Relaxed surfaces of Ba3TiO5 (P4/ncc)

Miller indices refer to the conventional cell with roughly a = 7.3 Å, c = 11.9 Å. A slab's termination, or an adsorbate's site, needn't be the most stable one. Unless it was free, the lattice is the bulk crystal's, which may come from another functional.

A (100) slab (24 Ba, 40 O and 8 Ti atoms), relaxed in r2SCAN:
72
Lattice="7.3516 0 0 0 11.9135 0 0 0 29.5236" pbc="T T F"
Ba 7.038 2.609 7.852
Ba 3.989 8.566 7.852
O 3.888 5.948 8.176
O 7.139 11.904 8.176
O 4.455 1.143 8.411
O 6.572 7.1 8.411
Ti 5.629 0.045 9.187
Ti 5.398 6.002 9.187
O 1.529 2.548 9.318
O 2.147 8.505 9.318
Ba 2.075 0.03 9.359
Ba 1.601 5.987 9.359
O 6.222 4.383 9.588
O 4.806 10.34 9.588
Ba 4.04 2.93 10.428
Ba 6.987 8.886 10.428
O 6.098 1.028 10.647
O 4.929 6.985 10.647
Ba 0.273 2.974 11.592
Ba 3.403 8.931 11.592
O 2.595 4.791 11.718
O 1.081 10.748 11.718
O 3.071 0.956 11.973
O 0.605 6.913 11.973
Ti 1.81 5.917 12.889
Ti 1.866 11.874 12.889
O 5.451 3.369 12.951
Ba 5.482 5.953 13.009
O 5.576 9.325 12.951
Ba 5.545 11.91 13.009
O 0.715 1.124 13.705
O 2.961 7.081 13.705
O 0.992 4.825 14.087
O 2.684 10.782 14.087
Ba 3.193 2.965 14.197
Ba 0.482 8.922 14.197
Ba 6.869 2.992 15.327
Ba 4.158 8.948 15.327
O 4.668 1.132 15.437
O 6.359 7.089 15.437
O 4.391 4.832 15.819
O 6.636 10.789 15.819
Ba 1.807 0.003 16.515
Ba 1.869 5.96 16.515
Ti 5.485 0.039 16.634
O 1.776 2.588 16.573
Ti 5.542 5.996 16.634
O 1.9 8.545 16.573
O 6.746 5.001 17.55
O 4.281 10.957 17.55
O 6.271 1.166 17.806
O 4.757 7.123 17.806
Ba 3.948 2.982 17.931
Ba 7.079 8.939 17.931
O 2.422 4.928 18.877
O 1.254 10.885 18.877
Ba 0.364 3.027 19.096
Ba 3.312 8.984 19.096
O 2.546 1.574 19.936
O 1.13 7.53 19.936
O 5.205 3.409 20.206
Ba 5.751 5.927 20.165
O 5.823 9.365 20.206
Ba 5.276 11.884 20.165
Ti 1.954 5.911 20.337
Ti 1.722 11.868 20.337
O 0.779 4.814 21.113
O 2.897 10.771 21.113
O 0.212 0.009 21.348
O 3.463 5.966 21.348
Ba 3.363 3.348 21.671
Ba 0.313 9.304 21.671

A (100) slab (24 Ba, 40 O and 8 Ti atoms), relaxed in r2SCAN:
72
Lattice="7.3516 0 0 0 11.9135 0 0 0 31.4827" pbc="T T F"
Ba 3.173 2.967 8.296
Ba 0.503 8.924 8.296
O 4.318 0.962 9.209
O 6.709 6.918 9.209
O 4.073 5.03 9.377
O 6.954 10.987 9.377
Ti 5.57 0.019 10.171
O 1.942 2.682 10.208
Ti 5.457 5.976 10.171
O 1.734 8.639 10.208
Ba 1.972 0.05 10.515
Ba 1.704 6.006 10.515
O 6.415 4.834 11.193
O 4.612 10.791 11.193
O 6.313 1.123 11.399
O 4.714 7.08 11.399
Ba 4.318 3.019 11.626
Ba 6.709 8.976 11.626
Ba 0.471 2.973 12.45
Ba 3.205 8.93 12.45
O 2.69 4.821 12.809
O 0.986 10.778 12.809
O 2.943 1.055 12.98
O 0.732 7.012 12.98
Ba 5.525 5.943 13.824
Ba 5.502 11.9 13.824
O 5.522 3.305 13.919
O 5.505 9.261 13.919
Ti 1.819 0.001 13.955
Ti 1.857 5.957 13.955
O 0.657 1.156 14.726
O 3.019 7.113 14.726
O 1.001 4.882 15.129
O 2.675 10.839 15.129
Ba 3.153 2.97 15.27
Ba 0.522 8.927 15.27
Ba 6.829 2.987 16.213
Ba 4.198 8.943 16.213
O 4.677 1.074 16.353
O 6.35 7.031 16.353
O 4.333 4.8 16.757
O 6.695 10.757 16.757
Ti 5.533 -0.001 17.528
Ti 5.494 5.956 17.528
O 1.846 2.652 17.563
O 1.83 8.609 17.563
Ba 1.85 0.014 17.658
Ba 1.826 5.97 17.658
O 6.619 4.902 18.503
O 4.408 10.859 18.503
O 6.366 1.136 18.674
O 4.662 7.093 18.674
Ba 4.147 2.983 19.033
Ba 6.881 8.94 19.033
Ba 0.643 2.937 19.857
Ba 3.033 8.894 19.857
O 2.638 4.834 20.084
O 1.038 10.79 20.084
O 2.74 1.123 20.29
O 0.936 7.079 20.29
Ba 5.647 5.907 20.967
Ba 5.38 11.864 20.967
O 5.617 3.274 21.274
Ti 1.894 5.938 21.312
O 5.41 9.231 21.274
Ti 1.781 11.895 21.312
O 0.397 0.927 22.105
O 3.279 6.884 22.105
O 0.642 4.995 22.273
O 3.034 10.952 22.273
Ba 6.849 2.989 23.187
Ba 4.179 8.946 23.187

A (101) slab (24 Ba, 40 O and 8 Ti atoms), relaxed in r2SCAN:
72
Lattice="7.3516 0 0 0 13.9992 0 0 0 28.341" pbc="T T F"
O 3.434 3.003 8.545
O 7.181 8.778 8.567
O 5.527 13.921 8.56
Ba 3.379 13.006 8.893
Ba 6.854 6.07 9.122
O 4.698 10.661 9.234
O 0.639 3.702 9.331
Ba 5.742 2.122 9.411
O 1.402 0.725 9.546
Ti 1.992 2.464 9.48
O 4.625 7.642 9.507
Ti 5.686 9.15 9.516
Ba 2.173 9.167 9.631
Ba 7.044 12.428 9.655
Ba 3.359 5.333 9.967
O 1.887 11.361 10.685
O 1.183 6.809 10.887
O 5.524 5.047 11.099
O 2.573 2.835 11.171
O 6.242 9.394 11.229
O 4.176 13.841 11.418
O 6.366 1.796 12.145
Ba 4.199 11.106 12.119
Ba 0.451 4.019 12.211
Ba 1.793 0.368 12.422
O 2.989 8.636 12.375
O 6.687 12.85 12.431
Ti 1.873 7.216 12.537
Ti 5.511 0.239 12.569
Ba 5.466 7.293 12.658
O 2.783 5.713 12.98
Ba 0.457 10.525 12.971
Ba 4.127 3.394 13.12
O 0.674 7.694 13.802
O 1.86 2.483 14.082
O 2.503 12.018 14.103
O 4.848 0.538 14.238
O 5.492 10.073 14.259
O 6.678 4.862 14.539
Ba 3.225 9.162 15.221
Ba 6.895 2.031 15.37
O 4.569 6.843 15.361
Ba 1.886 5.263 15.683
Ti 5.479 5.34 15.804
Ti 1.841 12.316 15.772
Ba 5.558 12.188 15.919
O 0.664 13.705 15.91
O 4.363 3.919 15.966
Ba 6.901 8.537 16.13
Ba 3.152 1.45 16.223
O 0.986 10.76 16.196
O 3.175 12.714 16.923
O 1.11 3.162 17.112
O 1.827 7.509 17.242
O 4.779 9.721 17.17
O 6.169 5.747 17.454
O 5.464 1.195 17.656
Ba 3.993 7.223 18.374
Ba 0.307 0.128 18.687
Ba 5.179 3.389 18.71
Ti 1.666 3.405 18.825
O 2.727 4.914 18.834
O 5.95 11.831 18.795
Ti 5.359 10.092 18.861
Ba 1.61 10.434 18.93
O 6.713 8.854 19.01
O 2.654 1.895 19.107
Ba 0.498 6.486 19.219
Ba 3.973 13.549 19.448
O 0.171 3.778 19.774
O 3.918 9.553 19.796
O 1.824 12.634 19.781

A (111) slab (36 Ba, 60 O and 12 Ti atoms), relaxed in r2SCAN:
108
Lattice="10.3967 0 0 5.1984 12.9983 0 0 0 31.7989" pbc="T T F"
O 7.68 5.234 8.371
O 9.286 2.548 8.799
O 6.396 2.348 8.925
Ti 7.78 3.512 8.973
Ba 10.622 9.945 8.967
Ba 8.117 0.142 9.184
O 8.422 8.767 9.501
O 10.124 12.016 9.9
Ba 5.877 6.16 10.029
Ba 9.52 6.222 9.979
O 12.943 10.406 10.249
O 15.574 12.971 10.301
Ba 7.625 12.324 10.368
O 11.645 7.757 10.529
O 7.86 3.935 10.768
O 4.102 7.753 11.106
Ti 13.013 8.799 11.118
Ba 5.373 2.279 11.229
Ba 10.172 2.349 11.227
Ti 7.937 8.936 11.22
O 6.673 10.18 11.635
Ba 2.558 5.42 11.711
O 7.667 0.805 11.773
O 7.548 7.212 11.765
O 5.076 4.755 12.033
O 9.379 9.555 12.101
O 2.34 2.742 12.283
O 10.374 5.312 12.339
Ba 11.078 11.547 12.297
Ba 14.882 11.497 12.253
O 3.833 0.195 12.728
O 12.76 9.272 12.872
Ba 7.798 4.859 13.042
O 1.052 0.248 13.379
Ti 2.53 1.28 13.368
Ti 7.786 1.274 13.528
Ba 10.477 7.733 13.566
Ba 5.192 7.885 13.575
O 9.108 2.474 13.844
O 6.278 2.151 14.039
Ba 7.816 10.866 14.086
O 2.729 6.242 14.15
O 13.222 12.717 14.415
Ba 4.512 4.02 14.699
Ba 11.096 3.96 14.719
O 5.183 10.212 14.665
O 10.403 10.881 14.941
O 8.006 8.332 14.998
O 2.844 1.877 15.072
O 6.363 5.861 15.304
Ba 12.974 10.274 15.338
O 9.217 5.667 15.605
Ba 10.391 0.235 15.889
Ba 5.204 0.29 15.91
Ti 12.985 6.74 15.902
Ti 7.808 6.783 15.897
O 11.576 7.855 16.194
Ba 7.819 3.249 16.461
O 4.034 7.662 16.495
O 7.553 11.646 16.727
O 2.391 5.191 16.801
O 10.39 2.642 16.858
O 5.213 3.311 17.134
Ba 5.884 9.503 17.1
Ba 9.698 9.563 17.079
O 7.572 0.806 17.384
O 7.667 7.281 17.649
Ba 2.581 2.657 17.713
O 14.515 11.372 17.76
O 11.686 11.049 17.955
Ba 5.204 5.637 18.224
Ba 10.317 5.79 18.233
Ti 13.007 12.249 18.271
O 4.147 0.277 18.42
Ti 7.867 12.243 18.431
Ba 12.995 8.663 18.757
O 8.034 4.25 18.927
O 1.365 0.329 19.071
Ba 5.912 2.026 19.545
Ba 9.715 1.975 19.502
O 10.419 8.211 19.46
O 8.057 10.781 19.516
O 11.415 3.968 19.698
O 5.321 8.768 19.765
O 2.848 6.311 20.034
O 13.126 12.718 20.026
Ba 7.838 8.102 20.088
O 3.723 3.343 20.164
Ti 2.459 4.587 20.579
Ba 5.024 11.244 20.57
Ba 10.621 11.173 20.571
Ti 7.781 4.724 20.681
O 6.295 5.77 20.693
O 12.934 9.588 21.031
O 9.149 5.765 21.27
Ba 2.772 1.199 21.431
O 5.219 0.552 21.498
O 7.851 3.117 21.55
Ba 11.273 7.301 21.819
Ba 4.519 7.363 21.77
O 10.669 1.507 21.899
O 1.975 4.756 22.298
Ba 7.478 0.382 22.615
Ba 10.172 3.577 22.832
Ti 13.014 10.011 22.826
O 14.397 11.175 22.874
O 11.508 10.975 23
O 13.114 8.289 23.428

A (201) slab (36 Ba, 60 O and 12 Ti atoms), relaxed in r2SCAN with the first 48 atoms held:
108
Lattice="7.3516 0 0 0 24.9354 0 0 0 29.0294" pbc="T T F"
Ba 6.862 11.918 12.348
O 3.006 22.451 12.29
Ba 0.49 24.386 12.348
O 4.68 3.701 12.447
Ba 1.838 8.684 12.761
Ti 5.514 8.675 12.759
Ti 1.838 21.142 12.759
Ba 5.514 21.133 12.756
O 2.671 1.181 13.07
Ba 6.862 5.431 13.169
O 4.345 7.366 13.227
Ba 0.49 17.899 13.169
O 4.345 13.55 13.39
O 1.838 11.168 13.528
O 2.671 19.735 13.547
O 6.347 15.774 13.726
O 5.514 24.341 13.745
O 0.67 21.959 13.883
O 0.67 3.207 14.046
Ba 3.186 5.142 14.105
Ba 4.166 17.61 14.105
O 6.347 9.393 14.203
Ti 1.838 1.899 14.515
Ba 5.514 1.89 14.512
Ba 1.838 14.376 14.518
Ti 5.514 14.367 14.515
O 1.004 6.873 14.827
Ba 4.166 11.123 14.925
Ba 3.186 23.591 14.925
O 6.682 13.058 14.983
O 6.682 19.242 15.147
O 1.004 0.492 15.303
O 1.838 16.86 15.284
O 5.514 5.098 15.502
O 4.68 21.466 15.482
O 3.006 2.716 15.639
O 3.006 8.899 15.802
Ba 0.49 10.834 15.861
Ba 6.862 23.302 15.861
O 4.68 15.085 15.959
Ti 1.838 7.591 16.271
Ba 5.514 7.582 16.268
Ba 1.838 20.068 16.274
Ti 5.514 20.059 16.271
O 2.671 12.565 16.583
Ba 0.49 4.348 16.681
Ba 6.862 16.815 16.681
O 4.345 18.75 16.74
Ba 3.279 0.689 8.246
O 7.049 21.501 8.465
O 4.42 23.464 8.628
Ti 5.597 22.199 9.292
Ba 1.98 22.33 9.482
Ba 6.796 19.114 9.697
O 4.571 20.746 9.751
O 4.112 2.313 9.92
Ba 0.389 6.373 9.935
O 3.408 15.929 9.867
O 1.955 24.796 9.989
O 6.701 4.183 10.311
O 0.639 16.894 10.477
Ba 3.282 18.608 10.64
O 5.51 12.945 10.65
Ba 5.728 15.291 10.942
Ti 1.974 15.7 10.94
O 6.249 22.845 10.869
Ti 5.471 2.999 10.985
Ba 1.756 2.959 11.213
Ba 3.298 12.248 11.289
O 1.096 20.366 11.266
O 1.328 14.069 11.469
Ba 4.355 24.724 11.465
O 6.453 1.621 11.637
O 6.879 8.041 11.642
O 1.678 5.549 11.664
O 5.442 18.611 11.836
O 4.53 10.063 12.157
O 2.617 16.517 12.434
O 4.734 24.684 16.595
O 2.822 6.203 16.872
O 1.909 22.59 17.194
O 0.473 8.225 17.388
O 5.673 10.716 17.366
O 0.899 14.645 17.393
O 6.024 2.197 17.56
Ba 2.996 16.477 17.564
Ba 4.053 4.018 17.741
Ba 5.596 13.307 17.817
O 6.256 20.835 17.763
Ti 1.881 13.266 18.044
Ti 5.378 0.565 18.089
Ba 1.623 0.974 18.087
O 1.102 18.356 18.16
O 1.842 3.321 18.379
Ba 4.07 22.593 18.39
O 6.712 24.307 18.552
O 0.65 12.083 18.718
O 5.397 16.405 19.04
Ba 6.962 9.893 19.095
O 3.24 13.953 19.109
O 3.943 0.337 19.162
O 2.781 20.455 19.278
Ba 0.556 22.087 19.332
Ba 5.372 18.871 19.547
Ti 1.755 19.002 19.738
O 2.931 17.737 20.401
O 0.302 19.7 20.564
Ba 4.073 15.576 20.784
